Relaxed structures: Nb(110) on Nb2C(01−11) (anti-CdI2 structure)

The metal film is strained to fit the substrate, and the learned potential PET-MAD placed it. DFT then relaxed the substrate's upper half and the film's two nearest planes, with the rest of the film rigid.

The substrate's slab alone (20 C and 40 Nb atoms), relaxed in r2SCAN+rVV10:
60
Lattice="-7.8173 -5.6613 0 7.8173 -5.6613 0 0 0 27.8883" pbc="T T F"
C -3.127 -8.785 5.5
C 0 -8.785 5.5
C 3.127 -8.785 5.5
Nb -6.254 -4.595 5.521
Nb -3.127 -4.595 5.521
Nb -0.001 -4.595 5.521
Nb 3.127 -4.595 5.521
Nb 6.253 -4.595 5.521
C -1.564 -3.123 5.5
C 1.563 -3.123 5.5
Nb -4.69 -7.304 5.826
Nb -1.563 -7.304 5.826
Nb 1.564 -7.304 5.826
Nb 4.691 -7.304 5.826
Nb 0 -1.643 5.826
Nb -3.127 -8.972 7.8
Nb 0 -8.972 7.8
Nb 3.127 -8.972 7.8
Nb -1.563 -3.311 7.8
Nb 1.564 -3.311 7.8
C -4.69 -7.437 7.972
C -1.563 -7.437 7.972
C 1.563 -7.437 7.972
C 4.69 -7.437 7.972
C 0 -1.775 7.972
Nb -6.254 -5.909 8.168
Nb -3.127 -5.909 8.168
Nb 0 -5.909 8.168
Nb 3.127 -5.909 8.168
Nb 6.254 -5.909 8.168
Nb -4.69 -7.669 10.154
Nb -1.563 -7.669 10.154
Nb 1.564 -7.669 10.154
Nb 4.69 -7.669 10.154
Nb 0 -2.007 10.154
C -6.254 -6.141 10.35
C -3.127 -6.141 10.35
C 0 -6.141 10.35
C 3.127 -6.141 10.35
C 6.254 -6.141 10.35
Nb 0 -10.267 10.523
Nb -4.69 -4.605 10.523
Nb -1.563 -4.605 10.523
Nb 1.564 -4.605 10.523
Nb 4.691 -4.605 10.523
Nb -6.254 -6.272 12.498
Nb -3.127 -6.272 12.498
Nb 0 -6.272 12.498
Nb 3.127 -6.272 12.498
Nb 6.254 -6.272 12.498
C 0.001 -10.453 12.825
Nb -1.561 -8.981 12.804
Nb 1.566 -8.981 12.804
C -4.689 -4.791 12.825
C -1.562 -4.791 12.825
C 1.565 -4.791 12.825
C 4.692 -4.791 12.825
Nb -3.125 -3.32 12.804
Nb 0.002 -3.32 12.804
Nb 3.129 -3.32 12.804

The strained film alone (48 Nb atoms), relaxed in r2SCAN+rVV10:
48
Lattice="-7.8173 -5.6613 0 7.8173 -5.6613 0 0 0 27.8883" pbc="T T F"
Nb -0.521 -8.831 15.036
Nb 2.084 -7.887 15.036
Nb -3.127 -6.944 15.036
Nb 4.69 -6.944 15.036
Nb -0.521 -6 15.036
Nb 7.296 -6 15.036
Nb -5.733 -5.056 15.036
Nb 2.084 -5.056 15.036
Nb -3.127 -4.113 15.036
Nb 4.69 -4.113 15.036
Nb -0.521 -3.169 15.036
Nb 2.084 -2.226 15.036
Nb 0.779 -9.773 17.344
Nb 3.385 -8.83 17.344
Nb -1.827 -7.886 17.344
Nb 0.779 -6.942 17.344
Nb -4.432 -5.999 17.344
Nb 3.385 -5.999 17.344
Nb -1.827 -5.055 17.344
Nb 5.991 -5.055 17.344
Nb 0.779 -4.112 17.344
Nb 3.385 -3.168 17.344
Nb -1.827 -2.225 17.344
Nb 0.779 -1.281 17.344
Nb -0.525 -8.828 19.712
Nb 2.081 -7.884 19.712
Nb -3.131 -6.941 19.712
Nb 4.686 -6.941 19.712
Nb -0.525 -5.997 19.712
Nb 7.292 -5.997 19.712
Nb -5.737 -5.054 19.712
Nb 2.081 -5.054 19.712
Nb -3.131 -4.11 19.712
Nb 4.686 -4.11 19.712
Nb -0.525 -3.167 19.712
Nb 2.081 -2.223 19.712
Nb 0.778 -9.772 22.042
Nb 3.384 -8.828 22.042
Nb -1.828 -7.884 22.042
Nb 0.778 -6.941 22.042
Nb -4.434 -5.997 22.042
Nb 3.383 -5.997 22.042
Nb -1.828 -5.054 22.042
Nb 5.989 -5.054 22.042
Nb 0.778 -4.11 22.042
Nb 3.383 -3.167 22.042
Nb -1.828 -2.223 22.042
Nb 0.778 -1.28 22.042
